Relaxed structures from a DFT study of these cases:
- HfCl4 adsorbed on a full inhibitor layer of aniline (bound by aniline + OH* → C6H6N* + H2O; 4.2 per nm²), less one molecule per cell, on amorphous HfO2 with 6.7 OH per nm²
- the reaction O-H* + HfCl4 → O-HfCl3* + HCl at a full inhibitor layer of aniline (bound by aniline + OH* → C6H6N* + H2O; 4.2 per nm²), less one molecule per cell, on amorphous HfO2 with 6.7 OH per nm²
- the reaction HfCl4 → HfCl3* + Cl* at a full inhibitor layer of aniline (bound by aniline + OH* → C6H6N* + H2O; 4.2 per nm²) on amorphous HfO2 with 6.7 OH per nm²
- the reaction [C6H6N]* + HfCl4 → Cl* + [C6H6N]HfCl3 at a full inhibitor layer of aniline (bound by aniline + OH* → C6H6N* + H2O; 4.2 per nm²), less one molecule per cell, on amorphous HfO2 with 6.7 OH per nm²
- the reaction O-H* + HfCl4 → O-HfCl3* + HCl at a full inhibitor layer of aniline (bound by aniline + OH* → C6H6N* + H2O; 4.2 per nm²) on amorphous HfO2 with 6.7 OH per nm²
- HfCl4 adsorbed on a full inhibitor layer of aniline (bound by aniline + OH* → C6H6N* + H2O; 4.2 per nm²) on amorphous HfO2 with 6.7 OH per nm²
- the reaction [C6H6N]* + HfCl4 → Cl* + [C6H6N]HfCl3 at a full inhibitor layer of aniline (bound by aniline + OH* → C6H6N* + H2O; 4.2 per nm²) on amorphous HfO2 with 6.7 OH per nm²

They can include metastable forms and reference structures, such as a clean host or a free molecule. Learned potentials proposed many of the starting structures, and made any amorphous part.

A slab (C30Cl3H38Hf29N5O58), relaxed in r2SCAN+rVV10 with the first 49 atoms held:
163
Lattice="11.0452 0 0 -0.3012 10.8186 0 0 0 32.5" pbc="T T F"
H 3.936 6.808 6
O 4.147 7.473 6.655
H 0.503 1.544 7.021
H 2.618 3.776 7.005
O 1.034 0.885 7.479
O 1.971 3.436 7.627
H 6.892 8.544 7.691
O 1.544 9.102 7.869
O 9.528 8.735 8.066
Hf 3.057 7.979 8.209
H 4.377 10.627 8.22
O 2.018 6.307 8.3
O 4.565 9.685 8.312
O 6.901 8.257 8.61
Hf -0.088 9.996 8.559
O 10.165 4.413 8.75
Hf 2.333 1.742 8.914
O 4.261 1.958 8.916
Hf 1.026 4.792 8.981
H 6.879 6.044 8.958
O 9.872 0.572 9.287
O 6.962 5.309 9.578
O 7.571 2.533 9.751
Hf 8.725 8.243 9.782
O 1.72 0.124 9.932
Hf 5.617 9.168 10.042
O 1.548 3.061 10.13
Hf 8.717 4.309 10.109
O 3.958 7.954 10.117
Hf 5.618 2.347 10.356
O 9.403 6.454 10.389
O 10.53 9.066 10.431
O 5.564 0.263 10.567
Hf 8.797 1.012 10.78
O 7.66 9.826 10.836
O 0.983 5.385 10.872
O 5.046 4.194 10.951
O 6.887 7.56 10.973
O 9.74 2.813 11.216
Hf 6.206 5.764 11.69
O 1.466 8.172 11.661
Hf 0.733 10.249 11.7
Hf -0.152 6.857 11.828
Hf 0.517 3.438 11.92
O 7.726 4.499 11.956
O 4.279 2.079 12.061
O 6.846 1.814 12.203
Hf 3.387 7.977 12.179
O 5.192 9.052 12.168
O 9.966 0.177 12.259
O 0.99 1.482 12.336
O 4.156 6.11 12.329
O 2.807 10.159 12.548
Hf 5.16 0.3 12.638
O 10.274 5.037 12.579
Hf 4.012 4 12.73
O 9.406 8.091 12.773
Hf 7.365 8.689 12.766
O 2.096 3.867 13.214
O 6.708 6.88 13.481
O 6.675 10.459 13.523
Hf 7.433 3.126 13.62
O 5.718 4.241 13.63
O 0.452 9.914 13.707
O 0.424 6.802 13.914
Hf 10.792 1.082 13.984
O 8.856 1.74 14.223
O -0.044 3.176 14.195
O 3.06 8.105 14.267
O 4.397 0.232 14.516
Hf 10.174 5.12 14.562
O 8.234 4.717 14.749
Hf 10.159 8.603 14.712
Hf 2.245 10.117 14.748
O 7.923 8.75 14.845
O 1.655 1.205 15.043
H 5.628 4.95 15.015
O 6.56 1.897 15.106
Hf 7.939 0.151 15.156
Hf 1.864 3.307 15.231
O 3.104 5.187 15.164
O 9.635 10.519 15.325
O 3.875 2.877 15.449
Hf 7.426 6.654 15.403
Hf 1.95 6.851 15.355
O 9.453 6.84 15.518
O 0.933 8.626 15.812
O 5.753 5.361 15.926
O 0.606 5.055 15.978
Hf 4.96 1.317 16.127
H 4.095 9.633 16.666
O 6.31 10.811 16.742
N 3.342 10.32 16.76
Hf 4.099 4.565 16.986
H 9.019 8.975 17.01
Cl 10.589 2.22 17.119
N 6.781 7.515 17.223
O 2.2 3.757 17.37
N 2.828 6.678 17.408
H 6.454 10.215 17.49
H 0.116 6.904 17.565
H 5.994 7.018 17.635
H 3.694 7.196 17.566
H 1.366 0.484 17.687
H 7.306 2.807 17.683
Cl 9.044 5.009 17.892
N 4.66 2.494 17.959
Hf 0.366 4.327 17.989
C 8.578 8.979 17.993
C 2.931 10.336 18.111
C 7.408 8.236 18.224
H 3.743 2.288 18.361
H 6.24 5.306 18.372
C 2.019 0.111 18.467
C 0.633 6.79 18.518
N 5.261 5.227 18.642
C 2.047 6.828 18.574
C 7.002 2.459 18.667
H 10.108 10.245 18.755
H 4.726 9.414 18.863
C 5.652 2.268 18.955
C 9.205 9.7 18.996
C 3.768 9.856 19.122
H 9.003 2.415 19.425
C 6.903 8.26 19.541
H 9.83 6.979 19.593
C 7.959 2.252 19.654
C -0.138 6.971 19.682
C 1.666 0.229 19.805
C 2.633 7.021 19.827
H 6.018 7.676 19.772
H 3.71 7.062 19.895
H 3.143 4.369 20.004
C 5.198 5.012 20.012
H 0.734 0.716 20.065
C 5.284 1.859 20.237
Cl 0.568 3.683 20.257
C 8.7 9.695 20.289
H 7.259 5.504 20.392
H 4.234 1.73 20.465
C 7.543 8.966 20.548
C 3.4 9.962 20.454
C 4.011 4.58 20.619
C 6.314 5.216 20.842
C 2.198 10.56 20.807
C 7.586 1.86 20.931
C 0.473 7.146 20.906
C 1.862 7.17 20.965
H 9.193 10.251 21.076
C 6.241 1.658 21.217
H 4.074 9.589 21.218
H 7.128 8.945 21.55
H 8.338 1.725 21.698
H -0.123 7.277 21.8
H 1.915 10.656 21.848
H 2.363 7.307 21.916
C 3.921 4.406 21.99
H 5.929 1.367 22.214
C 6.225 5.027 22.212
H 2.981 4.075 22.417
C 5.026 4.633 22.803
H 7.106 5.181 22.824
H 4.962 4.491 23.875

A slab (C30Cl4H39Hf29N5O58), relaxed in r2SCAN+rVV10 with the first 49 atoms held:
165
Lattice="11.0452 0 0 -0.3012 10.8186 0 0 0 32.5" pbc="T T F"
H 3.936 6.808 6
O 4.147 7.473 6.655
H 0.503 1.544 7.021
H 2.618 3.776 7.005
O 1.034 0.885 7.479
O 1.971 3.436 7.627
H 6.892 8.544 7.691
O 1.544 9.102 7.869
O 9.528 8.735 8.066
Hf 3.057 7.979 8.209
H 4.377 10.627 8.22
O 2.018 6.307 8.3
O 4.565 9.685 8.312
O 6.901 8.257 8.61
Hf -0.088 9.996 8.559
O 10.165 4.413 8.75
Hf 2.333 1.742 8.914
O 4.261 1.958 8.916
Hf 1.026 4.792 8.981
H 6.879 6.044 8.958
O 9.872 0.572 9.287
O 6.962 5.309 9.578
O 7.571 2.533 9.751
Hf 8.725 8.243 9.782
O 1.72 0.124 9.932
Hf 5.617 9.168 10.042
O 1.548 3.061 10.13
Hf 8.717 4.309 10.109
O 3.958 7.954 10.117
Hf 5.618 2.347 10.356
O 9.403 6.454 10.389
O 10.53 9.066 10.431
O 5.564 0.263 10.567
Hf 8.797 1.012 10.78
O 7.66 9.826 10.836
O 0.983 5.385 10.872
O 5.046 4.194 10.951
O 6.887 7.56 10.973
O 9.74 2.813 11.216
Hf 6.206 5.764 11.69
O 1.466 8.172 11.661
Hf 0.733 10.249 11.7
Hf -0.152 6.857 11.828
Hf 0.517 3.438 11.92
O 7.726 4.499 11.956
O 4.279 2.079 12.061
O 6.846 1.814 12.203
Hf 3.387 7.977 12.179
O 5.192 9.052 12.168
O 9.947 0.189 12.261
O 0.981 1.486 12.344
O 4.162 6.114 12.361
O 2.77 10.168 12.512
Hf 5.176 0.298 12.642
O 10.331 5.033 12.592
Hf 4.029 3.975 12.744
O 9.401 8.077 12.773
Hf 7.386 8.663 12.751
O 2.109 3.906 13.227
O 6.667 6.906 13.46
O 6.723 10.427 13.499
Hf 7.4 3.176 13.626
O 5.707 4.253 13.671
O 0.39 9.901 13.705
Hf 10.766 1.092 13.974
O 0.289 6.849 14.003
O 8.86 1.809 14.236
O 0.003 3.204 14.23
O 2.997 8.113 14.256
O 4.373 0.102 14.491
O 8.274 4.942 14.482
Hf 10.21 5.08 14.588
Hf 10.134 8.579 14.741
Hf 2.187 10.115 14.74
H 4.73 6.424 14.903
O 7.987 8.642 14.857
O 1.592 1.233 15.05
Hf 7.917 0.182 15.13
O 6.548 1.814 15.067
O 3.92 2.812 15.301
Hf 1.882 3.324 15.258
O 3.051 5.205 15.258
O 9.611 10.538 15.324
Hf 7.302 6.671 15.424
Hf 1.91 6.907 15.469
O 5.239 6.26 15.709
O 0.85 8.683 15.82
O 9.456 6.698 16.022
Hf 4.94 1.202 16.099
O 0.635 5.273 16.111
O 6.152 10.561 16.52
Hf 4.438 4.454 16.661
Cl 6.898 4.377 16.752
H 6.134 9.603 16.766
N 3.086 10.452 16.797
Cl 9.825 3.348 16.882
H 3.678 9.625 16.919
O 2.526 3.558 17.248
N 6.644 7.817 17.179
H 8.945 9.183 17.197
H 1.078 0.939 17.269
N 2.548 7.213 17.47
H 5.738 7.46 17.46
H 3.484 6.886 17.716
H 7.623 2.223 17.754
Hf 10.366 5.65 17.757
H 0.009 8.142 17.803
H 1.939 3.917 17.938
N 4.926 2.261 17.957
C 8.392 9.224 18.127
C 2.477 10.706 18.056
C 1.599 0.629 18.164
C 7.193 8.511 18.251
H 3.997 2.261 18.376
H 5.56 5.743 18.516
N 4.675 5.237 18.594
C 1.851 7.375 18.63
C 0.44 7.621 18.663
C 7.25 2.198 18.767
C 5.878 2.141 19.007
H 9.818 10.516 19.039
Cl 8.451 5.75 19.1
H 4.042 9.738 19.161
C 8.882 9.989 19.171
C 3.108 10.287 19.23
C 1.1 0.973 19.414
Cl 0.497 4.451 19.447
H 0.207 1.582 19.473
C 6.512 8.607 19.473
H 9.202 2.432 19.594
H 5.573 8.074 19.591
H 2.839 3.635 19.716
C 8.149 2.31 19.817
H 3.58 7.147 19.874
C 2.508 7.267 19.872
C -0.214 7.736 19.922
H 9.785 7.99 19.939
C 4.495 4.978 19.953
C 5.459 1.987 20.334
C 3.46 4.164 20.42
C 8.217 10.041 20.389
H 4.41 1.849 20.541
C 7.02 9.35 20.528
C 2.578 10.592 20.474
C 1.727 0.543 20.578
H 6.181 6.159 20.587
C 5.337 5.565 20.914
C 7.711 2.285 21.133
C 1.832 7.305 21.065
C 0.45 7.522 21.103
H 8.614 10.626 21.206
C 6.362 2.068 21.383
H 3.087 10.245 21.366
H 1.32 0.799 21.548
H 6.47 9.394 21.462
C 3.224 4.004 21.775
H 8.416 2.403 21.948
H 2.393 7.182 21.985
H -0.082 7.571 22.044
H 2.397 3.377 22.091
C 5.113 5.384 22.269
H 5.994 1.996 22.4
C 4.04 4.618 22.717
H 5.787 5.847 22.981
H 3.857 4.489 23.777

A slab (C30H39Hf28N5O58), relaxed in r2SCAN+rVV10 with the first 49 atoms held:
160
Lattice="11.0452 0 0 -0.3012 10.8186 0 0 0 32.5" pbc="T T F"
H 3.936 6.808 6
O 4.147 7.473 6.655
H 0.503 1.544 7.021
H 2.618 3.776 7.005
O 1.034 0.885 7.479
O 1.971 3.436 7.627
H 6.892 8.544 7.691
O 1.544 9.102 7.869
O 9.528 8.735 8.066
Hf 3.057 7.979 8.209
H 4.377 10.627 8.22
O 2.018 6.307 8.3
O 4.565 9.685 8.312
O 6.901 8.257 8.61
Hf -0.088 9.996 8.559
O 10.165 4.413 8.75
Hf 2.333 1.742 8.914
O 4.261 1.958 8.916
Hf 1.026 4.792 8.981
H 6.879 6.044 8.958
O 9.872 0.572 9.287
O 6.962 5.309 9.578
O 7.571 2.533 9.751
Hf 8.725 8.243 9.782
O 1.72 0.124 9.932
Hf 5.617 9.168 10.042
O 1.548 3.061 10.13
Hf 8.717 4.309 10.109
O 3.958 7.954 10.117
Hf 5.618 2.347 10.356
O 9.403 6.454 10.389
O 10.53 9.066 10.431
O 5.564 0.263 10.567
Hf 8.797 1.012 10.78
O 7.66 9.826 10.836
O 0.983 5.385 10.872
O 5.046 4.194 10.951
O 6.887 7.56 10.973
O 9.74 2.813 11.216
Hf 6.206 5.764 11.69
O 1.466 8.172 11.661
Hf 0.733 10.249 11.7
Hf -0.152 6.857 11.828
Hf 0.517 3.438 11.92
O 7.726 4.499 11.956
O 4.279 2.079 12.061
O 6.846 1.814 12.203
Hf 3.387 7.977 12.179
O 5.192 9.052 12.168
O 9.962 0.187 12.263
O 1.002 1.493 12.349
O 4.178 6.126 12.349
Hf 5.151 0.293 12.648
O 10.276 5.036 12.581
O 2.79 10.182 12.554
Hf 4.046 3.955 12.815
O 9.398 8.109 12.788
Hf 7.378 8.698 12.754
O 2.074 4.037 13.155
O 6.746 6.893 13.474
O 6.695 10.462 13.51
Hf 7.474 3.154 13.569
O 5.805 4.341 13.611
O 0.434 9.918 13.724
O 0.367 6.871 13.909
Hf 10.775 1.071 13.985
O -0.054 3.152 14.187
O 8.849 1.754 14.3
O 2.996 8.1 14.265
O 4.451 0.032 14.566
Hf 10.228 5.146 14.561
Hf 10.143 8.616 14.748
O 3.87 2.826 14.811
O 8.283 4.699 14.824
Hf 2.221 10.071 14.78
O 6.489 1.906 14.949
O 7.935 8.756 14.868
H 5.686 4.973 15.003
O 1.576 1.233 15.081
Hf 1.872 3.343 15.099
Hf 7.9 0.155 15.173
O 3.225 5.257 15.213
Hf 7.471 6.664 15.371
Hf 1.884 6.802 15.379
O 9.618 10.542 15.379
O 9.481 6.825 15.598
O 0.752 5.018 15.784
O 0.942 8.636 15.842
Hf 4.851 1.487 15.913
O 5.808 5.397 15.924
H 7.526 3.439 16.642
O 6.522 0.155 16.717
N 3.101 10.681 16.865
Hf 4.153 4.847 17.014
H 3.863 10.041 17.102
H 0.823 0.507 17.221
O 2.541 3.457 17.151
N 6.864 7.485 17.216
N 2.734 6.672 17.435
H 5.911 7.253 17.474
H 3.485 7.362 17.523
H 9.421 8.202 17.534
H 6.3 10.426 17.519
N 5.124 2.863 17.695
C 7.548 3.27 17.709
H 2.209 2.859 17.836
H 9.647 3.671 17.858
H 0.453 5.404 18.004
C 2.79 0.293 18.062
C 1.441 0.669 18.095
C 7.357 8.397 18.12
C 8.719 8.74 18.161
H 4.436 2.565 18.39
C 6.367 2.957 18.387
C 8.742 3.412 18.404
C 1.877 6.917 18.543
N 5.086 5.629 18.733
H 6.084 5.81 18.673
C 0.706 6.173 18.723
H 5.462 8.711 19.103
C 6.505 9.019 19.063
C 9.195 9.667 19.073
H 10.258 9.87 19.094
H 4.588 0.15 19.241
C 3.542 0.446 19.24
C 0.892 1.239 19.241
H 10.89 1.522 19.233
H 3.098 8.492 19.343
C 2.188 7.913 19.47
H 2.825 4.522 19.615
C 6.42 2.776 19.772
C 8.787 3.243 19.784
C -0.118 6.426 19.812
H 10.013 5.853 19.925
C 6.995 9.952 19.971
C 8.341 10.298 19.973
C 4.692 5.524 20.054
H 5.504 2.571 20.317
H 9.717 3.372 20.326
C 2.982 0.995 20.386
C 1.654 1.415 20.39
C 3.479 4.903 20.396
C 7.616 2.922 20.46
C 1.366 8.154 20.559
H 9.021 0.211 20.675
C 0.206 7.409 20.739
H 6.317 10.408 20.684
H 6.446 6.472 20.863
C 5.498 5.998 21.104
H 3.589 1.11 21.277
H 1.221 1.856 21.278
H 1.635 8.931 21.266
H 7.624 2.801 21.537
H 10.598 7.605 21.581
C 3.075 4.793 21.717
H 2.121 4.33 21.941
C 5.096 5.87 22.424
C 3.879 5.272 22.746
H 5.739 6.244 23.212
H 3.565 5.184 23.778

A slab (C30Cl4H39Hf29N5O58), relaxed in r2SCAN+rVV10 with the first 49 atoms held:
165
Lattice="11.0452 0 0 -0.3012 10.8186 0 0 0 32.5" pbc="T T F"
H 3.936 6.808 6
O 4.147 7.473 6.655
H 0.503 1.544 7.021
H 2.618 3.776 7.005
O 1.034 0.885 7.479
O 1.971 3.436 7.627
H 6.892 8.544 7.691
O 1.544 9.102 7.869
O 9.528 8.735 8.066
Hf 3.057 7.979 8.209
H 4.377 10.627 8.22
O 2.018 6.307 8.3
O 4.565 9.685 8.312
O 6.901 8.257 8.61
Hf -0.088 9.996 8.559
O 10.165 4.413 8.75
Hf 2.333 1.742 8.914
O 4.261 1.958 8.916
Hf 1.026 4.792 8.981
H 6.879 6.044 8.958
O 9.872 0.572 9.287
O 6.962 5.309 9.578
O 7.571 2.533 9.751
Hf 8.725 8.243 9.782
O 1.72 0.124 9.932
Hf 5.617 9.168 10.042
O 1.548 3.061 10.13
Hf 8.717 4.309 10.109
O 3.958 7.954 10.117
Hf 5.618 2.347 10.356
O 9.403 6.454 10.389
O 10.53 9.066 10.431
O 5.564 0.263 10.567
Hf 8.797 1.012 10.78
O 7.66 9.826 10.836
O 0.983 5.385 10.872
O 5.046 4.194 10.951
O 6.887 7.56 10.973
O 9.74 2.813 11.216
Hf 6.206 5.764 11.69
O 1.466 8.172 11.661
Hf 0.733 10.249 11.7
Hf -0.152 6.857 11.828
Hf 0.517 3.438 11.92
O 7.726 4.499 11.956
O 4.279 2.079 12.061
O 6.846 1.814 12.203
Hf 3.387 7.977 12.179
O 5.192 9.052 12.168
O 9.971 0.191 12.254
O 1.009 1.496 12.351
O 4.173 6.123 12.353
O 10.273 5.035 12.576
O 2.788 10.181 12.561
Hf 5.167 0.298 12.65
Hf 4.047 3.949 12.812
O 9.392 8.114 12.792
Hf 7.369 8.685 12.764
O 2.075 4.051 13.165
O 6.737 6.885 13.476
O 6.704 10.458 13.516
Hf 7.468 3.155 13.574
O 5.795 4.336 13.629
O 0.434 9.917 13.723
O 0.371 6.873 13.895
Hf 10.767 1.07 13.979
O -0.055 3.149 14.183
O 8.844 1.755 14.299
O 3.002 8.097 14.265
O 4.455 0.048 14.557
Hf 10.226 5.141 14.553
Hf 10.132 8.618 14.746
O 3.854 2.809 14.804
O 8.277 4.698 14.822
Hf 2.228 10.088 14.769
O 6.486 1.898 14.945
O 7.916 8.739 14.89
O 1.568 1.229 15.085
Hf 1.869 3.334 15.099
H 5.66 4.981 15.054
Hf 7.894 0.156 15.186
O 3.224 5.239 15.262
Hf 7.476 6.654 15.393
Hf 1.868 6.825 15.363
O 9.61 10.54 15.359
O 9.492 6.818 15.573
O 0.759 5.024 15.764
O 0.939 8.631 15.837
Hf 4.853 1.499 15.924
O 5.78 5.415 15.967
H 7.495 3.546 16.583
O 6.515 0.161 16.729
N 3.141 10.68 16.844
Hf 4.094 4.91 17.032
H 3.903 10.029 17.046
O 2.531 3.502 17.163
H 0.937 0.687 17.256
N 7.001 7.369 17.301
N 2.759 6.737 17.413
H 9.513 8.289 17.374
H 3.45 7.487 17.504
H 6.312 10.437 17.535
C 7.549 3.327 17.637
N 5.117 2.949 17.681
H 9.656 3.699 17.735
H 6.212 6.94 17.77
H 2.267 2.872 17.853
H 0.575 5.271 17.967
C 8.815 8.834 18
C 2.884 0.293 18.069
C 1.565 0.759 18.134
C 7.491 8.386 18.096
C 6.389 2.995 18.338
C 8.767 3.42 18.297
H 4.457 2.62 18.39
C 1.839 6.931 18.486
C 0.719 6.106 18.638
H 10.331 10.128 18.734
C 9.289 9.85 18.814
C 6.668 9.008 19.06
C 3.66 0.341 19.238
H 5.656 8.637 19.196
H 4.383 10.794 19.213
C 1.062 1.286 19.321
H 0.034 1.633 19.344
Cl 4.826 5.679 19.327
H 2.893 8.621 19.28
C 2.015 7.992 19.372
C 10.82 6.393 19.619
C 6.483 2.739 19.706
C 8.854 3.18 19.664
H 9.933 5.773 19.693
C 8.47 10.455 19.758
C 7.156 10.015 19.883
H 9.799 3.271 20.187
H 5.584 2.51 20.271
H 9.154 0.417 20.402
C 3.139 0.841 20.424
C 7.703 2.831 20.359
C 1.084 8.256 20.367
C 1.837 1.331 20.473
C -0.053 7.466 20.486
H 6.505 10.449 20.633
H 1.974 5.602 20.967
H 1.252 9.09 21.04
H 10.246 7.685 21.24
H 3.752 0.848 21.319
H 1.432 1.723 21.395
H 7.746 2.645 21.425
Cl 4.488 8.464 21.648
H -0.088 4.818 21.735
N 2.546 5.207 21.713
Hf 4.212 6.209 22.254
C 0.46 4.116 22.351
C 1.855 4.226 22.428
Cl 6.12 4.881 22.515
H 9.752 3.086 23.013
C 10.833 3.142 23.076
C 2.55 3.334 23.255
H 3.633 3.388 23.314
C 0.484 2.261 23.898
C 1.868 2.37 23.985
H 11.002 1.506 24.467
Cl 3.687 6.507 24.487
H 2.426 1.692 24.62

A slab (C24ClH33Hf28N4O58), relaxed in r2SCAN+rVV10 with the first 49 atoms held:
148
Lattice="11.0452 0 0 -0.3012 10.8186 0 0 0 32.5" pbc="T T F"
H 3.936 6.808 6
O 4.147 7.473 6.655
H 0.503 1.544 7.021
H 2.618 3.776 7.005
O 1.034 0.885 7.479
O 1.971 3.436 7.627
H 6.892 8.544 7.691
O 1.544 9.102 7.869
O 9.528 8.735 8.066
Hf 3.057 7.979 8.209
H 4.377 10.627 8.22
O 2.018 6.307 8.3
O 4.565 9.685 8.312
O 6.901 8.257 8.61
Hf -0.088 9.996 8.559
O 10.165 4.413 8.75
Hf 2.333 1.742 8.914
O 4.261 1.958 8.916
Hf 1.026 4.792 8.981
H 6.879 6.044 8.958
O 9.872 0.572 9.287
O 6.962 5.309 9.578
O 7.571 2.533 9.751
Hf 8.725 8.243 9.782
O 1.72 0.124 9.932
Hf 5.617 9.168 10.042
O 1.548 3.061 10.13
Hf 8.717 4.309 10.109
O 3.958 7.954 10.117
Hf 5.618 2.347 10.356
O 9.403 6.454 10.389
O 10.53 9.066 10.431
O 5.564 0.263 10.567
Hf 8.797 1.012 10.78
O 7.66 9.826 10.836
O 0.983 5.385 10.872
O 5.046 4.194 10.951
O 6.887 7.56 10.973
O 9.74 2.813 11.216
Hf 6.206 5.764 11.69
O 1.466 8.172 11.661
Hf 0.733 10.249 11.7
Hf -0.152 6.857 11.828
Hf 0.517 3.438 11.92
O 7.726 4.499 11.956
O 4.279 2.079 12.061
O 6.846 1.814 12.203
Hf 3.387 7.977 12.179
O 5.192 9.052 12.168
O 9.969 0.19 12.258
O 1.007 1.496 12.353
O 4.175 6.125 12.353
Hf 5.156 0.294 12.65
O 10.275 5.035 12.581
O 2.79 10.184 12.559
Hf 4.046 3.951 12.813
O 9.392 8.114 12.794
Hf 7.369 8.686 12.763
O 2.073 4.044 13.159
O 6.742 6.887 13.479
O 6.7 10.458 13.516
Hf 7.475 3.155 13.569
O 5.802 4.335 13.62
O 0.435 9.919 13.723
O 0.369 6.873 13.898
Hf 10.771 1.071 13.983
O -0.053 3.151 14.189
O 8.847 1.753 14.3
O 3.003 8.099 14.261
O 4.454 0.036 14.566
Hf 10.231 5.145 14.559
Hf 10.137 8.615 14.745
O 3.863 2.812 14.798
O 8.283 4.7 14.822
Hf 2.221 10.085 14.777
O 6.492 1.901 14.95
O 7.918 8.742 14.895
H 5.685 4.973 15.018
O 1.571 1.229 15.087
Hf 1.873 3.341 15.096
Hf 7.895 0.154 15.181
O 3.223 5.236 15.227
Hf 7.479 6.659 15.397
Hf 1.884 6.817 15.36
O 9.612 10.539 15.368
O 9.495 6.823 15.588
O 0.76 5.023 15.779
O 0.943 8.635 15.834
Hf 4.854 1.497 15.915
O 5.799 5.402 15.938
H 7.563 3.48 16.604
O 6.513 0.148 16.725
N 3.114 10.69 16.862
Hf 4.132 4.89 17.007
O 2.566 3.476 17.146
H 3.88 10.048 17.081
H 0.88 0.628 17.268
N 6.972 7.364 17.305
N 2.822 6.764 17.369
H 3.545 7.487 17.413
H 9.463 8.309 17.443
H 6.294 10.409 17.519
N 5.161 2.914 17.667
C 7.589 3.307 17.669
H 9.683 3.731 17.814
H 6.185 6.905 17.752
H 2.238 2.92 17.867
H 0.624 5.387 18.003
C 2.848 0.321 18.071
C 1.517 0.754 18.135
C 7.428 8.367 18.133
C 8.751 8.832 18.071
C 6.412 2.99 18.348
H 4.482 2.616 18.371
C 8.783 3.459 18.362
C 1.975 6.983 18.492
C 0.838 6.195 18.691
H 10.236 10.137 18.85
C 9.196 9.847 18.903
C 6.578 8.964 19.092
H 4.664 0.099 19.211
C 3.631 0.438 19.233
Cl 4.849 5.622 19.22
H 5.57 8.575 19.206
C 1.017 1.34 19.295
H -0.016 1.672 19.309
H 3.131 8.622 19.252
C 2.239 8.019 19.386
C 6.472 2.8 19.732
C 8.832 3.293 19.741
C -0.032 6.48 19.737
C 8.345 10.442 19.828
H 10.114 5.885 19.852
C 7.036 9.98 19.924
H 5.559 2.581 20.275
H 9.759 3.438 20.283
C 3.117 0.999 20.394
C 1.81 1.477 20.429
C 7.666 2.955 20.418
C 1.372 8.294 20.432
H 8.998 0.418 20.472
C 0.224 7.53 20.609
H 6.364 10.412 20.659
H 1.592 9.118 21.101
H 3.747 1.073 21.274
H 1.415 1.934 21.327
H 10.575 7.758 21.408
H 7.68 2.828 21.495
